Relaxed crystal structures

InGa7O12 (P-1), relaxed in HSE06:
{"group": "P-1", "cell": {"a": 7.655, "b": 7.758, "c": 8.509, "alpha": 72.26, "beta": 75.56, "gamma": 67.01}, "sites": [["In", "2i", 0.0234, 0.289, 0.2888], ["Ga", "2i", 0.0917, 0.0953, 0.7073], ["Ga", "2i", 0.165, 0.6662, 0.0467], ["Ga", "2i", 0.2275, 0.4596, 0.4587], ["Ga", "2i", 0.28, 0.0398, 0.0358], ["Ga", "2i", 0.3491, 0.841, 0.4513], ["Ga", "2i", 0.4177, 0.4074, 0.7949], ["Ga", "2i", 0.4774, 0.2109, 0.2098], ["O", "2i", 0.036, 0.3169, 0.5361], ["O", "2i", 0.0548, 0.2704, 0.0404], ["O", "2i", 0.1262, 0.8702, 0.1339], ["O", "2i", 0.1363, 0.8987, 0.6093], ["O", "2i", 0.2166, 0.4633, 0.6868], ["O", "2i", 0.2249, 0.4455, 0.22], ["O", "2i", 0.3013, 0.0181, 0.8114], ["O", "2i", 0.3026, 0.0537, 0.2693], ["O", "2i", 0.3714, 0.6175, 0.8793], ["O", "2i", 0.3723, 0.6366, 0.3695], ["O", "2i", 0.4463, 0.2266, 0.4401], ["O", "2i", 0.4642, 0.1912, 0.9728]]}

InGa2AlO6 (Cm), relaxed in HSE06:
{"group": "Cm", "cell": {"a": 12.43, "b": 3.09, "c": 5.911, "beta": 103.3}, "sites": [["In", "2a", 0.341, 0, 0.686], ["Al", "2a", 0.6513, 0, 0.3172], ["Ga", "2a", 0.0972, 0, 0.8111], ["Ga", "2a", 0.9115, 0, 0.2162], ["O", "2a", 0.1525, 0, 0.1282], ["O", "2a", 0.8295, 0, 0.9183], ["O", "2a", 0.4953, 0, 0.2693], ["O", "2a", 0.5143, 0, 0.7612], ["O", "2a", 0.8152, 0, 0.4179], ["O", "2a", 0.1627, 0, 0.5548]]}

InGa2AlO6 (P-1), relaxed in HSE06:
{"group": "P-1", "cell": {"a": 6.471, "b": 6.219, "c": 5.83, "alpha": 90.16, "beta": 103, "gamma": 75.84}, "sites": [["In", "2i", 0.6812, 0.8271, 0.6924], ["Al", "2i", 0.6873, 0.331, 0.6856], ["Ga", "2i", 0.1721, 0.9525, 0.7907], ["Ga", "2i", 0.1844, 0.4556, 0.791], ["O", "2i", 0.3246, 0.8931, 0.101], ["O", "2i", 0.3151, 0.4472, 0.1035], ["O", "2i", 0.9874, 0.7517, 0.2493], ["O", "2i", 0.9824, 0.258, 0.2652], ["O", "2i", 0.6418, 0.573, 0.4288], ["O", "2i", 0.6693, 0.1036, 0.4454]]}
